Relaxed crystal structures

Ba2Al3O6 (I-43m), relaxed in r2SCAN:
{"group": "I-43m", "cell": {"a": 9.576}, "sites": [["Ba", "8c", 0.2045, 0.2045, 0.2045], ["Al", "12d", 0.25, 0.5, 0], ["O", "24g", 0.1548, 0.1548, 0.4797]]}

Ba6Sr21O26 (Fm-3m), relaxed in r2SCAN:
{"group": "Fm-3m", "cell": {"a": 15.735}, "sites": [["Ba", "24e", 0.1734, 0, 0], ["Sr", "32f", 0.1685, 0.1685, 0.1685], ["Sr", "48i", 0.5, 0.1667, 0.1667], ["Sr", "4b", 0.5, 0.5, 0.5], ["O", "48h", 0, 0.1713, 0.1713], ["O", "24e", 0.3364, 0, 0], ["O", "32f", 0.3329, 0.3329, 0.3329]]}

Ba4Mg3Al4O12 (I4/mmm), relaxed in r2SCAN:
{"group": "I4/mmm", "cell": {"a": 9.968, "c": 9.583}, "sites": [["Ba", "8f", 0.25, 0.25, 0.25], ["Mg", "2a", 0, 0, 0], ["Mg", "4d", 0, 0.5, 0.25], ["Al", "8j", 0.2584, 0.5, 0], ["O", "8h", 0.347, 0.347, 0], ["O", "16n", 0, 0.3247, 0.339]]}

Ba6Sr21O26 (I4mm), relaxed in r2SCAN:
{"group": "I4mm", "cell": {"a": 11.181, "c": 15.799}, "sites": [["Ba", "2a", 0, 0, 0.168], ["Ba", "2a", 0, 0, 0.4979], ["Ba", "8d", 0.333, 0, 0.8318], ["Sr", "2a", 0, 0, 0.8262], ["Sr", "8c", 0.1727, 0.1727, -0.0005], ["Sr", "8c", 0.1666, 0.1666, 0.3306], ["Sr", "8c", 0.1674, 0.1674, 0.664], ["Sr", "8d", 0.3335, 0, 0.163], ["Sr", "8d", 0.3333, 0, 0.4993], ["O", "2a", 0, 0, 0.3311], ["O", "2a", 0, 0, 0.669], ["O", "8c", 0.1723, 0.1723, 0.1634], ["O", "8c", 0.1713, 0.1713, 0.4976], ["O", "8c", 0.168, 0.168, 0.8285], ["O", "8d", 0.3357, 0, 0.0036], ["O", "8d", 0.3202, 0, 0.3309], ["O", "8d", 0.3327, 0, 0.6588]]}

Ba6Sr20MgO26 (I4mm), relaxed in r2SCAN:
{"group": "I4mm", "cell": {"a": 11.173, "c": 15.637}, "sites": [["Ba", "2a", 0, 0, 0.168], ["Ba", "2a", 0, 0, 0.5012], ["Ba", "8d", 0.3295, 0, 0.8323], ["Mg", "2a", 0, 0, 0.8252], ["Sr", "8c", 0.1729, 0.1729, -0.0031], ["Sr", "8c", 0.1657, 0.1657, 0.3315], ["Sr", "8c", 0.1675, 0.1675, 0.668], ["Sr", "8d", 0.3334, 0, 0.1642], ["Sr", "8d", 0.3335, 0, 0.4996], ["O", "2a", 0, 0, 0.3332], ["O", "2a", 0, 0, 0.6944], ["O", "8c", 0.1705, 0.1705, 0.1627], ["O", "8c", 0.17, 0.17, 0.4996], ["O", "8c", 0.1748, 0.1748, 0.8296], ["O", "8d", 0.3335, 0, 0.0044], ["O", "8d", 0.3204, 0, 0.3318], ["O", "8d", 0.3319, 0, 0.6592]]}

Ba6Sr20MgO26 (Cm), relaxed in r2SCAN:
{"group": "Im", "cell": {"a": 11.201, "b": 11.167, "c": 15.64, "beta": 90.23}, "sites": [["Ba", "2a", 0, 0, 0.168], ["Ba", "2a", -0.0006, 0, 0.5034], ["Ba", "2a", 0.3506, 0, 0.8321], ["Ba", "2a", 0.6879, 0, 0.8335], ["Ba", "4b", 0.0012, 0.326, 0.8329], ["Mg", "2a", 0.0556, 0, 0.8216], ["Sr", "4b", 0.1766, 0.1697, 0.999], ["Sr", "4b", 0.8301, 0.1747, 0.9962], ["Sr", "4b", 0.1638, 0.1616, 0.3323], ["Sr", "4b", 0.8344, 0.1665, 0.3321], ["Sr", "4b", 0.1726, 0.1661, 0.6656], ["Sr", "4b", 0.8365, 0.1687, 0.6706], ["Sr", "2a", 0.3362, 0, 0.1657], ["Sr", "2a", 0.6682, 0, 0.1645], ["Sr", "4b", 0.0054, 0.3328, 0.1644], ["Sr", "2a", 0.3368, 0, 0.499], ["Sr", "2a", 0.6684, 0, 0.5003], ["Sr", "4b", 0.0039, 0.3331, 0.5003], ["O", "2a", -0.0082, 0, 0.3342], ["O", "2a", 0.0076, 0, 0.6915], ["O", "4b", 0.1726, 0.1686, 0.162], ["O", "4b", 0.8306, 0.1718, 0.1646], ["O", "4b", 0.1713, 0.1681, 0.5009], ["O", "4b", 0.8305, 0.1715, 0.4989], ["O", "4b", 0.1676, 0.1516, 0.8288], ["O", "4b", 0.8164, 0.1899, 0.8306], ["O", "2a", 0.3372, 0, 0.005], ["O", "2a", 0.6676, 0, 0.0044], ["O", "4b", 0.0028, 0.3333, 0.0047], ["O", "2a", 0.3248, 0, 0.3323], ["O", "2a", 0.6797, 0, 0.3322], ["O", "4b", 0.0012, 0.3178, 0.3322], ["O", "2a", 0.338, 0, 0.6591], ["O", "2a", 0.6725, 0, 0.6605], ["O", "4b", 0.0033, 0.3314, 0.6599]]}

KNaBa3Al6O12 (R-3m), relaxed in r2SCAN:
{"group": "R-3m", "cell": {"a": 13.694, "c": 8.374}, "sites": [["K", "3a", 0, 0, 0], ["Na", "3b", 0, 0, 0.5], ["Ba", "9e", 0.5, 0, 0], ["Al", "18f", 0.2486, 0, 0], ["O", "18g", 0.3459, 0, 0.5], ["O", "18h", 0.1172, 0.8828, 0.0423]]}

NaBa8Al12SbO24 (Pm-3m), relaxed in r2SCAN:
{"group": "Pm-3m", "cell": {"a": 9.665}, "sites": [["Na", "1a", 0, 0, 0], ["Ba", "8g", 0.2702, 0.2702, 0.2702], ["Al", "12h", 0.2496, 0.5, 0], ["Sb", "1b", 0.5, 0.5, 0.5], ["O", "12i", 0, 0.3468, 0.3468], ["O", "12j", 0.5, 0.1549, 0.1549]]}

Ba8CaAl12GeO24 (Pm-3m), relaxed in r2SCAN:
{"group": "Pm-3m", "cell": {"a": 9.654}, "sites": [["Ca", "1a", 0, 0, 0], ["Ba", "8g", 0.2787, 0.2787, 0.2787], ["Al", "12h", 0.2496, 0.5, 0], ["Ge", "1b", 0.5, 0.5, 0.5], ["O", "12i", 0, 0.3465, 0.3465], ["O", "12j", 0.5, 0.1552, 0.1552]]}

Ba7CaAl12GeO24 (R3m), relaxed in r2SCAN:
{"group": "R3m", "cell": {"a": 13.562, "c": 16.692}, "sites": [["Ca", "3a", 0, 0, 0.2827], ["Ba", "3a", 0, 0, 0.7079], ["Ba", "9b", 0.1909, 0.8091, 0.0964], ["Ba", "9b", 0.8198, 0.1802, 0.9071], ["Ge", "3a", 0, 0, 0.4945], ["Al", "18c", -0.0011, 0.2461, 0.2504], ["Al", "18c", 0.0013, 0.75, 0.7486], ["O", "9b", 0.1176, 0.8824, 0.2277], ["O", "9b", 0.8845, 0.1155, 0.766], ["O", "18c", 0.3409, 0.3458, 0.0009], ["O", "9b", 0.8949, 0.1051, 0.2726], ["O", "9b", 0.115, 0.885, 0.7249], ["O", "18c", 0.9809, 0.3165, 0.1682]]}

KNaBa7Al12O24Te (R3m), relaxed in r2SCAN:
{"group": "R3m", "cell": {"a": 13.651, "c": 16.741}, "sites": [["Na", "3a", 0, 0, 0.0032], ["K", "3a", 0, 0, 0.2475], ["Ba", "3a", 0, 0, 0.7324], ["Ba", "9b", 0.1854, 0.8146, 0.0917], ["Ba", "9b", 0.8301, 0.1699, 0.9159], ["Te", "3a", 0, 0, 0.5134], ["Al", "18c", 0.0001, 0.2486, 0.2494], ["Al", "18c", 0, 0.7496, 0.7503], ["O", "9b", 0.1196, 0.8804, 0.227], ["O", "9b", 0.8858, 0.1142, 0.7684], ["O", "18c", 0.3461, 0.3485, 0.0011], ["O", "9b", 0.8845, 0.1155, 0.2695], ["O", "9b", 0.1164, 0.8836, 0.7298], ["O", "18c", 0.9878, 0.3242, 0.168]]}

K2Ba7Al12O24Te (R3m), relaxed in r2SCAN:
{"group": "R3m", "cell": {"a": 13.607, "c": 16.714}, "sites": [["K", "3a", 0, 0, 0.1221], ["K", "3a", 0, 0, 0.3042], ["Ba", "3a", 0, 0, 0.7176], ["Ba", "9b", 0.1891, 0.8109, 0.0957], ["Ba", "9b", 0.8517, 0.1483, 0.925], ["Te", "3a", 0, 0, 0.5074], ["Al", "18c", -0.0004, 0.2479, 0.2494], ["Al", "18c", 0.0001, 0.75, 0.7495], ["O", "9b", 0.1188, 0.8812, 0.2245], ["O", "9b", 0.8884, 0.1116, 0.7665], ["O", "18c", 0.3435, 0.3509, 0.003], ["O", "9b", 0.8882, 0.1118, 0.2696], ["O", "9b", 0.1188, 0.8812, 0.7255], ["O", "18c", 0.9832, 0.3235, 0.1699]]}

KLiBa7Al12O24Te (R3m), relaxed in r2SCAN:
{"group": "R3m", "cell": {"a": 13.644, "c": 16.733}, "sites": [["Li", "3a", 0, 0, 0.0003], ["K", "3a", 0, 0, 0.243], ["Ba", "3a", 0, 0, 0.7294], ["Ba", "9b", 0.1873, 0.8127, 0.0926], ["Ba", "9b", 0.8339, 0.1661, 0.9176], ["Te", "3a", 0, 0, 0.5128], ["Al", "18c", 0.0001, 0.2486, 0.2494], ["Al", "18c", 0, 0.7496, 0.7501], ["O", "9b", 0.1201, 0.8799, 0.2265], ["O", "9b", 0.8862, 0.1138, 0.7678], ["O", "18c", 0.3452, 0.3486, 0.0015], ["O", "9b", 0.885, 0.115, 0.2691], ["O", "9b", 0.1168, 0.8832, 0.7292], ["O", "18c", 0.9872, 0.3245, 0.1684]]}

KBa7MgAl12SbO24 (R3m), relaxed in r2SCAN:
{"group": "R3m", "cell": {"a": 13.649, "c": 16.727}, "sites": [["Mg", "3a", 0, 0, 0.0212], ["K", "3a", 0, 0, 0.2698], ["Ba", "3a", 0, 0, 0.7286], ["Ba", "9b", 0.1875, 0.8125, 0.0922], ["Ba", "9b", 0.8177, 0.1823, 0.9101], ["Sb", "3a", 0, 0, 0.5106], ["Al", "18c", 0.0002, 0.2488, 0.2492], ["Al", "18c", -0.0002, 0.7496, 0.7503], ["O", "9b", 0.1183, 0.8817, 0.227], ["O", "9b", 0.8855, 0.1145, 0.7698], ["O", "18c", 0.3471, 0.3476, 0.0002], ["O", "9b", 0.8832, 0.1168, 0.2695], ["O", "9b", 0.1157, 0.8843, 0.7307], ["O", "18c", 0.9889, 0.3239, 0.1671]]}

KBa7MgAl12SbO24 (R3m), relaxed in r2SCANh:
{"group": "R3m", "cell": {"a": 13.621, "c": 16.694}, "sites": [["Mg", "3a", 0, 0, 0.0275], ["K", "3a", 0, 0, 0.2715], ["Ba", "3a", 0, 0, 0.7284], ["Ba", "9b", 0.1875, 0.8125, 0.0922], ["Ba", "9b", 0.8177, 0.1823, 0.91], ["Sb", "3a", 0, 0, 0.5104], ["Al", "18c", 0.0001, 0.2488, 0.2492], ["Al", "18c", -0.0002, 0.7497, 0.7503], ["O", "9b", 0.1183, 0.8817, 0.227], ["O", "9b", 0.8854, 0.1146, 0.7698], ["O", "18c", 0.3471, 0.3477, 0.0001], ["O", "9b", 0.8832, 0.1168, 0.2695], ["O", "9b", 0.1157, 0.8843, 0.7307], ["O", "18c", 0.9888, 0.3237, 0.1671]]}

LiBa8Al12AsO24 (P-43m), relaxed in r2SCANh:
{"group": "P-43m", "cell": {"a": 9.623}, "sites": [["As", "1a", 0, 0, 0], ["Li", "1b", 0.5, 0.5, 0.5], ["Ba", "4e", 0.2098, 0.2098, 0.2098], ["Ba", "4e", 0.751, 0.751, 0.751], ["Al", "12h", 0.2503, 0.5, 0], ["O", "12i", 0.1532, 0.1532, 0.4936], ["O", "12i", 0.6552, 0.6552, 0.9942]]}

KNaBa7Al12O24Te (Pm), relaxed in r2SCAN:
{"group": "Pm", "cell": {"a": 8.363, "b": 13.629, "c": 8.368, "beta": 109.5}, "sites": [["Te", "1a", -0.0205, 0, -0.0208], ["Na", "1b", 0.4726, 0.5, 0.5027], ["Ba", "2c", 0.2142, 0.2157, 0.2161], ["Ba", "1a", 0.5553, 0, -0.0003], ["Ba", "1a", -0.0001, 0, 0.5543], ["Ba", "2c", 0.7537, 0.7519, 0.7515], ["K", "1b", -0.0008, 0.5, 0.5011], ["Ba", "1b", 0.501, 0.5, 0.0219], ["Al", "2c", 0.125, 0.3753, 0.8743], ["Al", "2c", 0.8777, 0.3754, 0.1273], ["Al", "2c", 0.6243, 0.1251, 0.3733], ["Al", "2c", 0.3739, 0.1251, 0.6242], ["Al", "2c", 0.0009, 0.2509, 0.4992], ["Al", "2c", 0.4994, 0.2497, 0.0003], ["O", "2c", 0.4926, 0.1526, 0.4922], ["O", "1a", 0.3534, 0, 0.6629], ["O", "1a", 0.6622, 0, 0.3518], ["O", "2c", 0.3243, 0.3234, 0.986], ["O", "2c", 0.9871, 0.3197, 0.3202], ["O", "2c", 0.1677, 0.1672, 0.5198], ["O", "2c", 0.5191, 0.1672, 0.1669], ["O", "2c", 0.9958, 0.6565, 0.9954], ["O", "1b", 0.8456, 0.5, 0.1525], ["O", "1b", 0.1627, 0.5, 0.8578], ["O", "2c", 0.824, 0.8247, 0.4823], ["O", "2c", 0.4837, 0.8247, 0.8239], ["O", "2c", 0.6724, 0.6724, 0.023], ["O", "2c", 0.0208, 0.6757, 0.6753]]}
